Relaxed structures: Fdd2 PtF4(100) on Pnnm FeP2(010)

1 cell of PtF4(100) on 2 of FeP2(010), with [001] along [001]; the film is strained by +2.5% and −2.0% in the plane and +0.1% along its normal. The learned potential PET-MAD placed the film on the substrate, for up to three pairs of terminations. DFT then relaxed up to 6 Å on each side of the interface, with the rest of the substrate held and the rest of the film rigid, and the same atoms of each slab alone.

The interface (32 F, 16 Fe, 32 P and 8 Pt atoms), relaxed in r2SCAN+rVV10:
88
Lattice="-5.4215 0 0 -2.7108 -4.9182 0 0 0 53.76" pbc="T T F"
P -5.42 -0.813 6.607
P -2.709 -0.813 6.607
Fe -4.067 -2.378 7.441
Fe -1.356 -2.378 7.441
P -5.421 -4.019 8.053
P -2.71 -4.019 8.053
P -4.066 -1.609 9.424
P -1.356 -1.609 9.424
Fe -5.421 -4.913 10.139
Fe -2.71 -4.913 10.139
P -6.776 -3.312 10.869
P -4.065 -3.312 10.869
P -5.421 -0.84 12.195
P -2.711 -0.84 12.195
Fe -4.066 -2.459 12.93
Fe -1.355 -2.459 12.93
P -5.421 -4.078 13.664
P -2.711 -4.078 13.664
P -4.066 -1.619 15.006
P -1.355 -1.619 15.006
Fe -2.711 0 15.74
Fe 0 0 15.74
P -6.777 -3.299 16.475
P -4.066 -3.299 16.475
P -5.421 -0.84 17.816
P -2.711 -0.84 17.816
Fe -4.066 -2.459 18.551
Fe -1.355 -2.459 18.551
P -5.421 -4.078 19.285
P -2.711 -4.078 19.285
P -4.066 -1.619 20.627
P -1.355 -1.619 20.627
Fe -2.711 0 21.361
Fe 0 0 21.361
P -6.777 -3.299 22.096
P -4.066 -3.299 22.096
P -2.721 -0.855 23.431
P -5.43 -0.85 23.426
Fe -4.078 -2.462 24.169
Fe -1.365 -2.47 24.179
P -5.429 -4.075 24.897
P -2.736 -4.082 24.898
P -4.09 -1.622 26.232
P -1.376 -1.568 26.221
Fe -5.448 -4.877 26.922
Fe -2.717 -4.891 26.933
P -6.814 -3.317 27.541
P -4.094 -3.249 27.778
F -5.313 -0.677 28.767
F -6.883 -2.858 29.014
Pt -4.236 -2.144 29.646
F -3.291 -3.478 30.804
F -1.776 -0.982 30.907
F -5.834 -3.652 31.061
F -4.465 -1.076 31.199
Pt -4.506 -4.451 32.128
F -4.423 -2.834 33.313
F -1.676 -2.806 33.297
F -2.955 -0.368 33.339
F -0.343 -0.359 33.275
Pt -5.86 -1.961 34.42
F -3.014 -3.652 35.533
F -5.777 -3.547 35.586
F -1.663 -1.198 35.622
F -4.423 -1.089 35.578
Pt -7.216 -4.42 36.737
F -4.368 -2.732 37.837
F -1.705 -2.833 37.898
F -3.065 -0.37 37.893
F -0.299 -0.27 37.949
Pt -3.149 -1.961 39.045
F -5.725 -3.652 40.157
F -3.067 -3.547 40.211
F -4.373 -1.198 40.246
F -1.713 -1.089 40.203
Pt -4.505 -4.42 41.362
F -4.543 -2.689 42.337
F -3.156 -0.233 42.428
F -0.519 -0.265 42.822
F -1.842 -2.678 43.074
Pt -5.686 -1.972 43.832
F -3.866 -1.324 44.413
F -5.069 -3.618 44.669
F -1.213 -1.288 45.444
Pt -2.993 -0.252 45.858
F -7.311 -4.212 46.028
F -3.48 -1.655 47
F -4.775 -4.297 47.223

The strained slab of Fdd2 PtF4(100) alone (32 F and 8 Pt atoms), relaxed in r2SCAN+rVV10:
40
Lattice="-5.4215 0 0 -2.7108 -4.9182 0 0 0 32" pbc="T T F"
F -6.14 -1.938 6.704
F -7.488 -4.308 7.006
F -3.269 -1.896 7.574
Pt -1.706 -2.8 8.032
F -5.337 -3.773 8.542
F -1.109 -1.224 9.196
F -2.663 -3.792 9.51
Pt -4.413 -4.508 10.104
F -3.282 -0.359 10.813
F -4.636 -2.803 11.165
F -1.819 -2.768 11.464
F -0.529 -0.315 11.546
Pt -5.926 -2.009 12.546
F -3.081 -3.7 13.659
F -5.844 -3.594 13.712
F -1.729 -1.246 13.748
F -4.49 -1.137 13.704
Pt -7.282 -4.468 14.863
F -1.771 -2.881 16.023
F -4.434 -2.78 15.963
F -3.132 -0.418 16.019
F -0.365 -0.318 16.075
Pt -3.215 -2.009 17.171
F -5.792 -3.7 18.283
F -3.133 -3.594 18.337
F -1.779 -1.137 18.329
F -4.44 -1.246 18.372
Pt -4.571 -4.468 19.488
F -4.609 -2.737 20.463
F -3.222 -0.281 20.554
F -0.585 -0.313 20.948
F -1.909 -2.726 21.2
Pt -5.752 -2.02 21.958
F -3.932 -1.372 22.539
F -5.136 -3.666 22.795
F -1.279 -1.335 23.57
Pt -3.059 -0.3 23.984
F -7.377 -4.26 24.154
F -3.546 -1.703 25.126
F -4.841 -4.345 25.349
